Relaxed structures from a DFT study of Zn on In's site in InAl7N8 (Cm)

They can include metastable forms and reference structures, such as a clean host or a free molecule. Learned potentials proposed many of the starting structures, and made any amorphous part.

A periodic cell (Al28In3N32Zn, charge -1), relaxed in r2SCAN:
64
Lattice="-5.0701 6.3149 5.4776 5.0701 6.3149 -5.4776 -5.1002 6.3149 -5.4806" pbc="T T T"
Al -0.033 11.052 -8.238
N -0.728 9.483 -7.445
Al -2.62 9.476 -7.31
Al -2.513 12.63 -7.308
N -0.595 12.63 -7.287
Al -2.621 15.783 -7.311
N -3.042 6.315 -5.474
N 1.891 6.314 -5.452
N -3.165 9.481 -5.456
In -0.006 9.474 -5.48
N 2.111 9.467 -5.47
In -5.091 12.629 -5.485
N -2.977 12.63 -5.472
N -3.165 15.779 -5.457
Al -0.046 6.315 -5.446
Al -5.121 9.433 -5.443
Al -0.034 12.63 -5.435
Al -5.121 15.825 -5.443
N -0.691 7.783 -4.474
N -5.724 7.946 -4.503
Al -2.589 7.869 -4.544
Al 2.58 7.87 -4.544
N -5.748 10.931 -4.47
Al -2.545 11.051 -4.52
Al -2.545 14.21 -4.519
N -5.748 14.327 -4.47
N -5.724 17.313 -4.503
N -0.664 11.165 -4.449
Al -5.104 7.893 -2.76
N -3.185 4.719 -2.712
Al -0.018 4.751 -2.735
N 1.904 4.758 -2.723
N -3.186 7.911 -2.712
Al -0.019 7.879 -2.736
N 1.904 7.872 -2.725
Al -5.105 11.035 -2.721
N -3.183 11.038 -2.709
Al -0.021 11.091 -2.682
Al -5.105 14.225 -2.721
N -3.183 14.221 -2.709
N -0.714 6.315 -1.964
N -5.799 9.462 -1.968
N -0.692 12.63 -1.886
Al -2.5 3.16 -1.828
N -0.58 3.164 -1.819
Al -2.607 6.315 -1.832
Al -2.5 9.47 -1.828
N -0.58 9.465 -1.819
Al -7.629 12.63 -1.799
N -5.688 12.63 -1.82
Al -2.566 12.629 -1.8
N -3.146 6.315 0.029
In -5.077 9.472 -0.003
N -2.96 9.478 0.007
Zn -10.144 12.63 -0.005
Al -7.659 11.075 0.933
Al -2.49 11.074 0.936
Al -2.53 4.729 0.96
N -5.734 7.78 1.029
Al -2.529 7.901 0.96
N -5.761 11.162 1.005
N -3.17 4.749 2.762
Al -5.09 7.854 2.796
N -3.17 7.882 2.763

A periodic cell (Al28In3N32Zn, charge +1, atomic moments summing to 1.5 μB), relaxed in r2SCAN:
64
Lattice="-5.0701 6.3149 5.4776 5.0701 6.3149 -5.4776 -5.1002 6.3149 -5.4806" pbc="T T T"
Al -0.019 11.059 -8.191
N -0.727 9.487 -7.45
Al -2.621 9.48 -7.315
Al -2.522 12.63 -7.301
N -0.599 12.629 -7.283
Al -2.62 15.779 -7.315
N -3.069 6.315 -5.456
Al -0.035 6.315 -5.453
N 1.901 6.315 -5.461
Al -5.095 9.454 -5.482
N -3.162 9.48 -5.459
In -0.009 9.473 -5.481
N 2.121 9.454 -5.462
In -5.094 12.629 -5.485
N -2.987 12.629 -5.471
Al -5.094 15.805 -5.482
N -3.162 15.78 -5.459
Al -0.028 12.63 -5.435
N -0.7 7.774 -4.485
N -5.707 7.923 -4.498
Al -2.59 7.909 -4.514
Al 2.54 7.859 -4.534
N -5.749 10.912 -4.468
Al -2.547 11.057 -4.521
N -0.663 11.164 -4.456
Al -2.547 14.202 -4.521
N -5.75 14.347 -4.468
N -5.707 17.337 -4.498
N -3.183 4.718 -2.702
Al -0.025 4.758 -2.736
N 1.905 4.76 -2.73
Al -5.09 7.885 -2.713
N -3.184 7.912 -2.702
Al -0.025 7.871 -2.735
N 1.904 7.87 -2.73
Al -5.102 11.032 -2.717
N -3.178 11.043 -2.707
Al -0.013 11.073 -2.705
Al -5.102 14.228 -2.717
N -3.178 14.216 -2.708
N -0.712 6.315 -1.958
N -5.796 9.458 -1.973
N -0.664 12.63 -1.871
Al -2.5 3.154 -1.828
N -0.58 3.162 -1.827
Al -2.599 6.315 -1.818
Al -2.499 9.475 -1.828
N -0.579 9.468 -1.826
Al -7.639 12.63 -1.837
N -5.701 12.63 -1.81
Al -2.575 12.63 -1.811
N -3.142 6.315 0.035
In -5.079 9.47 -0.003
N -2.949 9.49 0.015
Zn -0.009 12.63 -0.043
Al -2.53 11.085 0.943
Al -2.536 4.729 0.962
N -5.733 7.781 1.022
Al -2.537 7.901 0.962
Al -7.66 11.036 0.964
N -5.77 11.171 0.993
N -3.17 4.745 2.765
Al -5.084 7.872 2.772
N -3.17 7.884 2.765

A periodic cell (Al28In3N32Zn, atomic moments summing to 0.8 μB), relaxed in r2SCAN:
64
Lattice="-5.0701 6.3149 5.4776 5.0701 6.3149 -5.4776 -5.1002 6.3149 -5.4806" pbc="T T T"
Al -0.02 11.062 -8.203
N -0.728 9.49 -7.453
Al -2.62 9.475 -7.313
Al -2.521 12.63 -7.3
N -0.598 12.629 -7.277
Al -2.62 15.785 -7.313
N -3.067 6.315 -5.476
Al -0.05 6.315 -5.452
N 1.888 6.315 -5.458
Al -5.1 9.433 -5.474
N -3.162 9.472 -5.456
In -0.007 9.474 -5.48
N 2.114 9.462 -5.468
In -5.094 12.63 -5.481
N -2.986 12.63 -5.468
Al -5.1 15.827 -5.474
N -3.162 15.787 -5.455
Al -0.027 12.63 -5.43
N -0.689 7.782 -4.477
N -5.737 7.918 -4.49
Al -2.579 7.869 -4.537
Al 2.537 7.864 -4.535
N -5.747 10.906 -4.471
Al -2.546 11.051 -4.519
N -0.664 11.165 -4.452
Al -2.546 14.208 -4.519
N -5.747 14.353 -4.472
N -5.737 17.342 -4.49
N -3.183 4.72 -2.71
Al -0.021 4.753 -2.735
N 1.902 4.758 -2.72
Al -5.09 7.882 -2.726
N -3.183 7.91 -2.71
Al -0.02 7.876 -2.735
N 1.902 7.872 -2.72
Al -5.099 11.031 -2.719
N -3.181 11.037 -2.71
Al -0.014 11.088 -2.695
Al -5.099 14.229 -2.719
N -3.181 14.223 -2.71
N -0.711 6.315 -1.957
N -5.798 9.455 -1.976
N -0.69 12.63 -1.874
Al -2.498 3.157 -1.828
N -0.578 3.158 -1.824
Al -2.599 6.315 -1.827
Al -2.498 9.473 -1.828
N -0.578 9.472 -1.824
Al -7.625 12.63 -1.808
N -5.688 12.63 -1.826
Al -2.575 12.63 -1.806
N -3.139 6.315 0.031
In -5.077 9.47 -0.003
N -2.956 9.483 0.01
Zn -10.133 12.63 -0.04
Al -7.649 11.075 0.941
Al -2.533 11.081 0.942
Al -2.534 4.726 0.961
N -5.734 7.779 1.025
Al -2.534 7.904 0.961
N -5.76 11.162 1.001
N -3.169 4.749 2.762
Al -5.084 7.857 2.783
N -3.169 7.881 2.762

A periodic cell (Al56In7N64Zn, charge -1), relaxed in r2SCAN:
128
Lattice="-10.1702 -6.3149 -0.003 10.1702 -6.3149 0.003 0.0301 -6.3149 10.9582" pbc="T T T"
In -5.077 -9.472 0.006
N -2.963 -9.481 0.008
Al -0.025 -9.523 0.038
N 1.93 -9.468 0.025
Zn -10.143 -6.315 0.005
N -8.114 -6.315 0.004
Al -5.125 -6.315 0.035
N -3.159 -6.315 0.029
In -0.001 -6.315 0.004
N 2.11 -6.315 0.006
Al 5.06 -6.315 0.039
N 6.988 -6.315 0.03
In -5.077 -3.158 0.006
N 1.931 -3.163 0.025
N -2.963 -3.149 0.008
Al -0.025 -3.107 0.038
Al -2.488 -11.078 0.937
Al 2.506 -11.078 0.939
Al -7.664 -7.867 0.936
Al 7.682 -7.867 0.94
N -0.627 -11.005 0.978
N -0.655 -8.022 1.01
Al -2.533 -7.903 0.952
Al 2.541 -7.896 0.953
N -5.76 -7.78 1.012
N 4.418 -7.78 1.019
N -5.761 -4.85 1.012
N 4.418 -4.85 1.02
Al -2.533 -4.726 0.953
Al 2.542 -4.734 0.953
N -0.655 -4.609 1.01
N -0.627 -1.625 0.979
Al -0.009 -11.056 2.716
Al -5.099 -7.875 2.748
Al -5.1 -4.755 2.748
Al -0.009 -1.575 2.716
N -3.171 -11.072 2.755
N 1.911 -11.034 2.769
N -8.259 -7.911 2.766
N -3.178 -7.877 2.762
Al -0.008 -7.92 2.753
N 1.907 -7.912 2.765
Al 5.084 -7.874 2.754
N 6.999 -7.873 2.758
N -3.178 -4.753 2.762
Al 5.084 -4.755 2.755
Al -0.008 -4.71 2.753
N 1.907 -4.718 2.766
N -0.704 -9.484 3.517
N -5.791 -6.315 3.525
N 4.379 -6.315 3.525
N -0.704 -3.147 3.518
Al -2.484 -12.63 3.65
Al -7.58 -9.467 3.649
Al -2.592 -9.479 3.645
Al 7.578 -9.466 3.648
N -0.569 -12.63 3.671
Al 2.484 -12.63 3.651
N -5.655 -9.472 3.663
Al 2.59 -9.478 3.652
N 4.516 -9.472 3.666
Al -2.492 -6.315 3.653
N -0.57 -6.315 3.665
Al 2.488 -6.315 3.651
In -5.065 -12.63 5.476
N -2.953 -12.63 5.485
Al -0.009 -12.63 5.512
N 1.946 -12.63 5.51
N -8.037 -9.471 5.484
Al -5.091 -9.474 5.514
N -3.137 -9.469 5.504
In 0.019 -9.47 5.477
N 2.133 -9.474 5.487
Al 5.079 -9.471 5.517
N 7.033 -9.475 5.507
In -5.06 -6.315 5.478
N -2.947 -6.315 5.486
Al -0.006 -6.315 5.527
N 1.948 -6.315 5.505
In 0.019 -3.161 5.478
Al -2.521 -14.208 6.435
Al 2.565 -14.21 6.438
Al -2.522 -11.052 6.435
Al 7.658 -11.055 6.448
Al -7.61 -11.048 6.44
Al 2.565 -11.049 6.438
Al -2.512 -7.889 6.445
Al 2.56 -7.896 6.442
N -0.643 -14.095 6.495
N -0.644 -11.164 6.495
N -5.728 -10.937 6.493
N 4.446 -10.937 6.498
N -5.724 -8.007 6.495
N 4.442 -8.007 6.496
N -0.635 -7.779 6.512
N -0.635 -4.851 6.512
N -3.165 -14.227 8.243
Al 0.005 -14.195 8.239
N 1.922 -14.19 8.244
Al 5.101 -14.223 8.243
N -8.242 -11.063 8.24
Al 0.005 -11.064 8.239
N 1.922 -11.07 8.244
Al -5.085 -11.036 8.24
N -3.165 -11.033 8.243
Al 5.101 -11.036 8.243
N -3.155 -7.905 8.249
N 1.929 -7.882 8.243
Al 5.085 -7.908 8.242
N 7.016 -11.04 8.252
Al 0.009 -7.848 8.282
Al 0.008 -4.782 8.283
N -0.696 -12.63 9.003
N -5.774 -9.469 9.005
N 4.396 -9.475 9.007
Al -2.471 -15.792 9.135
N -0.556 -15.783 9.142
Al 2.502 -15.789 9.137
N -5.655 -12.63 9.144
Al -2.586 -12.63 9.134
Al 2.606 -12.629 9.135
N 4.523 -12.629 9.144
Al -2.471 -9.468 9.135
N -0.556 -9.477 9.142
Al 2.503 -9.471 9.137
N -0.659 -6.315 9.086
Al -7.603 -12.63 9.163
Al 7.642 -12.63 9.168

A periodic cell (Al56In7N64Zn, atomic moments summing to 0.7 μB), relaxed in r2SCAN:
128
Lattice="-10.1702 -6.3149 -0.003 10.1702 -6.3149 0.003 0.0301 -6.3149 10.9582" pbc="T T T"
In -5.074 -9.474 0.006
N -2.959 -9.476 0.011
Al -0.032 -9.51 0.038
N 1.92 -9.477 0.034
N -8.146 -6.336 0.023
Al -5.117 -6.319 0.04
N -3.158 -6.309 0.034
In -0.003 -6.319 0.004
N 2.11 -6.318 0.012
Al 5.048 -6.313 0.038
N 6.986 -6.306 0.026
In -5.082 -3.164 0.008
N 1.934 -3.164 0.027
N -2.957 -3.141 0.013
Al 0 -3.14 0.006
Al -2.508 -11.068 0.944
Al 7.63 -7.851 0.937
Al 2.499 -11.072 0.958
N -0.635 -11.023 0.985
N -0.659 -8.023 1.018
Al -7.649 -7.886 0.952
Al -2.537 -7.899 0.962
Al 2.538 -7.898 0.961
N -5.76 -7.782 1.015
N 4.419 -7.783 1.018
N -5.77 -4.857 1.011
N 4.42 -4.848 1.022
Al -2.532 -4.724 0.96
Al 2.545 -4.741 0.961
N -0.651 -4.597 1.009
N -0.625 -1.627 0.982
Al -0.009 -11.049 2.735
Al 0.017 -14.181 2.757
N -3.17 -11.068 2.758
Al 5.067 -11.07 2.755
N 1.907 -11.033 2.776
N -8.253 -7.91 2.773
Al -5.099 -7.876 2.755
N -3.181 -7.873 2.768
Al -0.009 -7.913 2.76
N 1.905 -7.911 2.771
Al 5.076 -7.871 2.756
N 7.001 -7.865 2.754
N -3.182 -4.75 2.762
Al 5.083 -4.754 2.758
Al -0.002 -4.712 2.753
N 1.907 -4.717 2.77
N -0.708 -9.479 3.515
N -5.792 -6.314 3.527
N 4.378 -6.313 3.527
N -0.708 -3.132 3.495
Al 7.567 -9.463 3.645
Al -2.491 -12.623 3.659
N -0.571 -12.624 3.677
Al 2.492 -12.626 3.662
Al -7.574 -9.474 3.659
N -5.654 -9.473 3.669
Al -2.597 -9.473 3.651
Al 2.591 -9.472 3.659
N 4.518 -9.47 3.667
Al -2.495 -6.312 3.657
N -0.572 -6.306 3.669
Al 2.488 -6.315 3.659
In -5.068 -12.628 5.481
N -2.955 -12.628 5.489
Al -0.007 -12.627 5.523
N 1.945 -12.631 5.513
N -8.046 -9.476 5.489
Al -5.092 -9.474 5.522
N -3.139 -9.47 5.508
In 0.017 -9.47 5.477
N 2.132 -9.474 5.49
Al 5.078 -9.471 5.521
N 7.035 -9.472 5.504
In -5.063 -6.318 5.482
N -2.95 -6.314 5.489
Al -0.006 -6.317 5.528
N 1.942 -6.317 5.511
In 0.012 -3.162 5.475
Al -2.526 -14.205 6.439
Al 2.56 -14.212 6.443
Al -7.615 -11.052 6.445
Al -2.526 -11.051 6.441
Al 2.565 -11.05 6.441
Al 7.648 -11.054 6.446
Al -2.517 -7.89 6.444
Al 2.56 -7.898 6.443
N -0.646 -14.099 6.495
N -0.648 -11.162 6.497
N -5.735 -10.938 6.501
N 4.445 -10.938 6.5
N -5.73 -8.009 6.499
N 4.44 -8.007 6.501
N -0.639 -7.778 6.514
N -0.641 -4.854 6.517
N -3.169 -14.223 8.246
Al 0.005 -14.196 8.242
N 1.92 -14.195 8.249
Al 5.095 -14.226 8.244
Al 0.007 -11.074 8.236
N 1.922 -11.073 8.247
Al -5.091 -11.038 8.246
N -3.172 -11.035 8.249
Al 5.097 -11.036 8.243
N 1.922 -7.887 8.247
Al 5.083 -7.91 8.247
N -8.251 -11.071 8.252
Al 10.175 -11.084 8.286
N 7.015 -11.038 8.253
N -3.157 -7.907 8.251
Al 0.008 -7.865 8.272
N -0.698 -12.632 9.005
N -5.778 -9.471 9.011
N 4.397 -9.476 9.01
Al -2.479 -15.787 9.136
N -0.562 -15.787 9.147
Al 2.498 -15.79 9.144
Al -2.586 -12.629 9.138
Al 2.604 -12.633 9.138
N 4.523 -12.631 9.146
Al -2.477 -9.471 9.131
N -0.558 -9.48 9.139
Al 2.509 -9.478 9.135
N -0.669 -6.33 9.1
Al -7.609 -12.642 9.159
N -5.669 -12.633 9.159
Al 7.615 -12.629 9.158
Zn 0.058 -18.893 10.933

A periodic cell (Al28In3N32Zn, net moment 1 μB), relaxed in HSE06:
64
Lattice="-5.0701 6.3149 5.4776 5.0701 6.3149 -5.4776 -5.1002 6.3149 -5.4806" pbc="T T T"
Al -0.021 11.067 -8.199
N -0.724 9.493 -7.45
Al -2.619 9.48 -7.318
Al -2.519 12.63 -7.298
N -0.596 12.63 -7.266
Al -2.619 15.78 -7.318
N -3.058 6.315 -5.479
Al -0.06 6.315 -5.455
N 1.881 6.315 -5.459
Al -5.093 9.426 -5.479
N -3.157 9.473 -5.459
In -0.005 9.475 -5.482
N 2.112 9.454 -5.469
In -5.093 12.63 -5.477
N -2.986 12.63 -5.465
Al -5.093 15.833 -5.478
N -3.157 15.786 -5.459
Al -0.026 12.63 -5.419
N -0.689 7.785 -4.477
N -5.742 7.911 -4.486
Al -2.581 7.869 -4.537
Al 2.53 7.859 -4.534
N -5.744 10.899 -4.48
Al -2.545 11.051 -4.516
N -0.661 11.159 -4.451
Al -2.545 14.209 -4.516
N -5.743 14.36 -4.48
N -5.742 17.348 -4.486
N -3.183 4.721 -2.708
Al -0.025 4.754 -2.734
N 1.896 4.763 -2.72
Al -5.091 7.877 -2.721
N -3.183 7.908 -2.708
Al -0.025 7.875 -2.734
N 1.896 7.867 -2.72
Al -5.102 11.027 -2.724
N -3.184 11.039 -2.708
Al -0.015 11.091 -2.691
Al -5.102 14.232 -2.724
N -3.184 14.221 -2.708
N -0.712 6.315 -1.951
N -5.795 9.452 -1.973
N -0.69 12.63 -1.872
Al -2.5 3.155 -1.83
N -0.579 3.157 -1.823
Al -2.601 6.315 -1.822
Al -2.5 9.475 -1.83
N -0.579 9.472 -1.823
Al -7.625 12.63 -1.812
N -5.686 12.63 -1.832
Al -2.573 12.63 -1.807
Zn -10.119 12.629 -0.054
N -3.136 6.315 0.037
In -5.075 9.47 -0.005
N -2.958 9.49 0.009
Al -7.651 11.076 0.941
Al -2.54 11.085 0.944
Al -2.533 4.719 0.958
N -5.731 7.786 1.027
Al -2.533 7.91 0.958
N -5.759 11.159 1.001
N -3.167 4.746 2.76
Al -5.085 7.853 2.786
N -3.167 7.884 2.76

A periodic cell (Al28In3N32Zn, charge -1), relaxed in HSE06:
64
Lattice="-5.0701 6.3149 5.4776 5.0701 6.3149 -5.4776 -5.1002 6.3149 -5.4806" pbc="T T T"
Al -0.041 11.056 -8.242
N -0.725 9.485 -7.441
Al -2.62 9.48 -7.313
Al -2.514 12.629 -7.309
N -0.594 12.63 -7.278
Al -2.619 15.78 -7.312
Zn -5.075 6.315 -5.481
N -3.044 6.315 -5.479
N 1.885 6.316 -5.455
N -3.16 9.481 -5.457
In -0.002 9.472 -5.481
N 2.109 9.462 -5.471
In -5.086 12.63 -5.486
N -2.977 12.629 -5.472
N -3.159 15.778 -5.456
Al -0.056 6.315 -5.445
Al -5.119 9.425 -5.442
Al -0.03 12.63 -5.427
Al -5.118 15.835 -5.442
N -0.692 7.789 -4.473
N -5.725 7.941 -4.506
Al -2.592 7.866 -4.543
Al 2.581 7.868 -4.54
N -5.744 10.93 -4.478
Al -2.543 11.051 -4.517
Al -2.543 14.207 -4.517
N -5.744 14.329 -4.478
N -5.725 17.319 -4.506
N -0.66 11.158 -4.449
Al -5.11 7.889 -2.764
N -3.19 4.718 -2.71
Al -0.024 4.752 -2.735
N 1.899 4.76 -2.726
N -3.189 7.911 -2.71
Al -0.023 7.878 -2.735
N 1.9 7.87 -2.724
Al -5.108 11.031 -2.725
N -3.185 11.038 -2.708
Al -0.021 11.094 -2.679
Al -5.108 14.228 -2.726
N -3.186 14.222 -2.708
N -0.715 6.315 -1.958
N -5.794 9.459 -1.963
N -0.691 12.63 -1.881
Al -2.5 3.16 -1.829
N -0.58 3.163 -1.818
Al -2.611 6.314 -1.83
Al -2.501 9.47 -1.829
N -0.58 9.466 -1.818
Al -7.626 12.63 -1.802
N -5.683 12.63 -1.824
Al -2.564 12.63 -1.802
N -3.142 6.314 0.033
In -5.071 9.471 -0.003
N -2.96 9.482 0.007
Al -7.663 11.079 0.935
Al -2.49 11.078 0.936
Al -2.527 4.724 0.959
N -5.73 7.787 1.028
Al -2.528 7.905 0.959
N -5.762 11.155 1.004
N -3.169 4.746 2.762
Al -5.091 7.85 2.798
N -3.169 7.884 2.762

A periodic cell (Al28In3N32Zn, net moment 1 μB), relaxed in HSE06:
64
Lattice="-5.0701 6.3149 5.4776 5.0701 6.3149 -5.4776 -5.1002 6.3149 -5.4806" pbc="T T T"
Al -0.036 11.054 -8.22
N -0.727 9.485 -7.44
Al -2.621 9.486 -7.315
Al -2.518 12.63 -7.31
N -0.598 12.631 -7.283
Al -2.621 15.775 -7.315
N -3.024 6.315 -5.462
N 1.902 6.315 -5.453
Zn 4.995 6.315 -5.477
Al -5.118 9.451 -5.452
N -3.166 9.493 -5.46
In -0.007 9.473 -5.481
N 2.11 9.454 -5.463
In -5.09 12.63 -5.487
N -2.983 12.63 -5.477
Al -5.118 15.81 -5.452
N -3.166 15.768 -5.459
Al -0.036 6.315 -5.448
Al -0.034 12.63 -5.43
N -0.716 7.777 -4.488
N -5.691 7.943 -4.509
Al -2.607 7.932 -4.505
Al 2.579 7.87 -4.538
N -5.748 10.935 -4.473
Al -2.545 11.063 -4.519
N -0.662 11.158 -4.451
Al -2.545 14.198 -4.519
N -5.749 14.326 -4.474
N -5.691 17.318 -4.509
N -3.191 4.712 -2.696
Al -0.031 4.757 -2.738
N 1.899 4.761 -2.737
Al -5.106 7.892 -2.743
N -3.19 7.918 -2.696
Al -0.031 7.873 -2.738
N 1.9 7.87 -2.736
Al -5.111 11.03 -2.724
N -3.183 11.048 -2.705
Al -0.019 11.079 -2.692
Al -5.111 14.23 -2.724
N -3.183 14.213 -2.704
N -0.717 6.315 -1.96
N -5.798 9.46 -1.962
Al -7.637 12.63 -1.865
N -0.661 12.63 -1.879
Al -2.501 3.151 -1.821
N -0.581 3.167 -1.822
Al -2.608 6.315 -1.822
Al -2.501 9.48 -1.821
N -0.582 9.463 -1.822
N -5.706 12.63 -1.808
Al -2.564 12.63 -1.804
N -3.146 6.315 0.033
In -5.077 9.473 -0.003
N -2.96 9.491 0.014
Al -2.491 11.076 0.939
Al -2.53 4.726 0.954
N -5.733 7.788 1.026
Al -2.53 7.904 0.954
Al -7.677 11.014 0.972
N -5.786 11.169 0.99
N -3.171 4.741 2.76
Al -5.089 7.867 2.786
N -3.171 7.89 2.76

A periodic cell (Al28In3N32Zn, charge +1, net moment 2 μB), relaxed in HSE06:
64
Lattice="-5.0701 6.3149 5.4776 5.0701 6.3149 -5.4776 -5.1002 6.3149 -5.4806" pbc="T T T"
Al -0.012 11.06 -8.18
N -0.724 9.492 -7.448
Al -2.617 9.48 -7.318
Al -2.522 12.63 -7.3
N -0.596 12.629 -7.28
Al -2.615 15.779 -7.318
Al -0.049 6.315 -5.453
N 1.895 6.315 -5.46
N 2.114 9.447 -5.458
Al -5.085 9.46 -5.488
N -3.16 9.48 -5.459
In -0.009 9.471 -5.482
In -5.092 12.63 -5.478
N -2.99 12.629 -5.472
Al -5.085 15.798 -5.487
N -3.16 15.78 -5.459
N -3.054 6.315 -5.446
Al -0.029 12.631 -5.427
N -0.703 7.778 -4.484
N -5.705 7.924 -4.49
Al -2.586 7.926 -4.499
Al 2.525 7.859 -4.531
N -5.744 10.909 -4.474
Al -2.543 11.061 -4.521
N -0.66 11.158 -4.459
Al -2.543 14.198 -4.522
N -5.745 14.35 -4.474
N -5.705 17.336 -4.49
N -3.181 4.714 -2.694
Al -0.028 4.76 -2.732
N 1.902 4.76 -2.729
Al -5.083 7.883 -2.702
N -3.182 7.916 -2.694
Al -0.029 7.87 -2.732
N 1.901 7.87 -2.729
Al -5.101 11.024 -2.721
N -3.179 11.042 -2.708
Al -0.013 11.074 -2.71
Al -5.101 14.237 -2.721
N -3.179 14.216 -2.709
N -5.793 9.453 -1.97
N -0.71 6.315 -1.949
Al -7.631 12.629 -1.861
N -0.673 12.63 -1.891
Al -2.498 3.147 -1.817
N -0.578 3.159 -1.825
Al -2.594 6.315 -1.814
Al -2.497 9.482 -1.818
N -0.576 9.471 -1.824
N -5.703 12.63 -1.817
Al -2.579 12.63 -1.818
Zn -0.054 12.63 -0.088
N -3.14 6.314 0.037
In -5.078 9.473 -0.004
N -2.955 9.498 0.019
Al -2.545 11.086 0.946
Al -2.531 4.722 0.956
N -5.731 7.787 1.02
Al -2.532 7.908 0.955
Al -7.656 11.019 0.979
N -5.773 11.166 0.994
N -3.169 4.746 2.761
Al -5.083 7.871 2.768
N -3.169 7.883 2.761

A periodic cell (Al28In3N32Zn, charge +1, net moment 2 μB), relaxed in DD-RSH-CAM:
64
Lattice="-5.0701 6.3149 5.4776 5.0701 6.3149 -5.4776 -5.1002 6.3149 -5.4806" pbc="T T T"
Al -0.009 11.06 -8.174
N -0.723 9.494 -7.45
Al -2.613 9.478 -7.32
Al -2.52 12.63 -7.299
N -0.594 12.629 -7.278
Al -2.612 15.781 -7.32
Al -0.056 6.315 -5.452
N 1.892 6.315 -5.459
N 2.112 9.444 -5.457
Al -5.082 9.466 -5.488
N -3.158 9.479 -5.46
In -0.012 9.47 -5.482
In -5.094 12.63 -5.476
N -2.988 12.629 -5.472
Al -5.082 15.793 -5.487
N -3.157 15.781 -5.46
N -3.034 6.315 -5.445
Al -0.029 12.631 -5.423
N -0.702 7.778 -4.48
N -5.716 7.941 -4.478
Al -2.579 7.931 -4.494
Al 2.513 7.86 -4.528
N -5.743 10.906 -4.475
Al -2.54 11.064 -4.522
N -0.661 11.16 -4.459
Al -2.541 14.195 -4.523
N -5.744 14.353 -4.475
N -5.716 17.319 -4.478
N -3.18 4.712 -2.692
Al -0.03 4.76 -2.729
N 1.899 4.76 -2.724
Al -5.08 7.883 -2.696
N -3.181 7.918 -2.693
Al -0.031 7.869 -2.729
N 1.898 7.871 -2.725
Al -5.1 11.018 -2.725
N -3.179 11.041 -2.71
Al -0.014 11.075 -2.714
Al -5.1 14.242 -2.725
N -3.179 14.218 -2.71
N -5.792 9.451 -1.972
N -0.71 6.315 -1.949
Al -7.623 12.629 -1.873
N -0.683 12.63 -1.915
Al -2.497 3.145 -1.813
N -0.578 3.158 -1.823
Al -2.593 6.315 -1.815
Al -2.496 9.485 -1.813
N -0.576 9.472 -1.822
N -5.699 12.63 -1.822
Al -2.58 12.63 -1.821
Zn -0.07 12.63 -0.104
N -3.137 6.314 0.037
In -5.082 9.474 -0.004
N -2.958 9.501 0.02
Al -2.557 11.085 0.95
Al -2.528 4.718 0.953
N -5.731 7.786 1.019
Al -2.528 7.912 0.952
Al -7.649 11.014 0.984
N -5.772 11.167 0.998
N -3.168 4.746 2.758
Al -5.084 7.87 2.764
N -3.168 7.883 2.758

A periodic cell (Al28In3N32Zn, net moment 1 μB), relaxed in DD-RSH-CAM:
64
Lattice="-5.0701 6.3149 5.4776 5.0701 6.3149 -5.4776 -5.1002 6.3149 -5.4806" pbc="T T T"
Al -0.019 11.065 -8.19
N -0.725 9.491 -7.451
Al -2.618 9.478 -7.318
Al -2.52 12.63 -7.295
N -0.598 12.63 -7.265
Al -2.619 15.782 -7.318
N -3.047 6.315 -5.478
Al -0.059 6.315 -5.453
N 1.884 6.314 -5.461
Al -5.09 9.432 -5.482
N -3.155 9.472 -5.459
In -0.007 9.474 -5.481
N 2.114 9.455 -5.47
In -5.096 12.63 -5.475
N -2.987 12.63 -5.464
Al -5.091 15.829 -5.481
N -3.155 15.788 -5.459
Al -0.027 12.63 -5.416
N -0.685 7.783 -4.474
N -5.75 7.925 -4.473
Al -2.574 7.867 -4.538
Al 2.521 7.861 -4.533
N -5.746 10.895 -4.478
Al -2.544 11.053 -4.516
N -0.663 11.159 -4.453
Al -2.544 14.207 -4.516
N -5.745 14.364 -4.478
N -5.749 17.335 -4.473
N -3.183 4.722 -2.709
Al -0.025 4.756 -2.733
N 1.897 4.762 -2.718
Al -5.089 7.88 -2.711
N -3.183 7.908 -2.71
Al -0.025 7.874 -2.733
N 1.897 7.868 -2.718
Al -5.103 11.027 -2.725
N -3.186 11.038 -2.71
Al -0.017 11.092 -2.696
Al -5.103 14.233 -2.725
N -3.186 14.221 -2.71
N -0.711 6.315 -1.952
N -5.795 9.454 -1.974
N -0.692 12.63 -1.886
Al -2.5 3.154 -1.83
N -0.58 3.156 -1.825
Al -2.599 6.315 -1.823
Al -2.5 9.476 -1.83
N -0.58 9.473 -1.824
Al -7.623 12.63 -1.811
N -5.685 12.63 -1.832
Al -2.572 12.63 -1.812
N -3.135 6.315 0.036
In -5.077 9.471 -0.004
N -2.957 9.49 0.008
Al -7.645 11.078 0.94
Al -2.548 11.084 0.944
Al -2.533 4.718 0.958
N -5.733 7.785 1.024
Al -2.532 7.912 0.958
N -5.755 11.162 1.003
N -3.168 4.746 2.759
Al -5.087 7.852 2.781
N -3.168 7.884 2.759
Zn -5.017 6.314 5.42
